Crystal record: La3Zn2N3P2 (I4/mmm)

La3Zn2N3P2 was modelled from La3Ni2N3P2 (I4/mmm; itself a constructed crystal) by replacing Ni by Zn.

How was it computed?
Structure relaxed by r2SCAN in our DFT code. Relaxed separately: the hybrid HSE06 (our DFT code) and PBEsol (our DFT code).

Computing times, on virtual CPUs of a shared AMD EPYC server
Method | k-points | One run
r2SCAN (our DFT code) | 8×8×8 | 44 s on 1 CPU
PBEsol (our DFT code) | 8×8×8 | 38 s on 1 CPU
MS-PBEl (VASP) | 8×8×8 | not given
r2SCAN (our DFT code, second run) | 8×8×8 | 40 s on 1 CPU
HSE06 (our DFT code) | 8×8×8 | 37 s on 12 CPUs
HISS (our DFT code) | 8×8×8 | 41 s on 12 CPUs
One run is the wall time to compute the 10-atom cell from scratch, at fixed geometry with those k-points, plus any analysis of its bands, orbitals and charges, which differs between methods.

A machine-learned potential finds that this structure, once disturbed, distorts and gains at least 31 meV per atom. The formation energy's elemental references include orthorhombic P. HSE06 tends to make a metal's bands too wide and its moments too large, so a GGA is often nearer to measurement. The density of states is a broadened average over interpolated bands, and can be 20% or more from the value at the Fermi level itself.

What does the calculation predict?
Formation energy (eV/atom): r2SCAN gives −0.969, HSE06 gives −0.859, PBEsol gives −0.909
Volume per atom (Å³): r2SCAN gives 17.03, HSE06 gives 16.97, PBEsol gives 16.56
Density of states at E_F (states/eV per atom): r2SCAN gives 0.39, HSE06 gives 0.30, PBEsol gives 0.41

It has no band gap in r2SCAN. It has none in HSE06 or HISS either.

What is known of its stability?
At 0 K, the machine-learned potential MACE-MPA-0 finds no imaginary vibration in a supercell of 40 atoms.

Where are the atoms?
The crystal is tetragonal (I4/mmm). Its primitive cell in POSCAR format:
La3Zn2N3P2
1.0
-3.8957 0 0
0 3.8957 0
1.9479 -1.9479 -11.2238
N P Zn La
3 2 2 3
Direct
0.5 0.5 0
0.8915 0.8915 0.783
0.1085 0.1085 0.217
0.816 0.816 0.632
0.184 0.184 0.368
0.75 0.25 0.5
0.25 0.75 0.5
0 0 0
0.6127 0.6127 0.2254
0.3873 0.3873 0.7746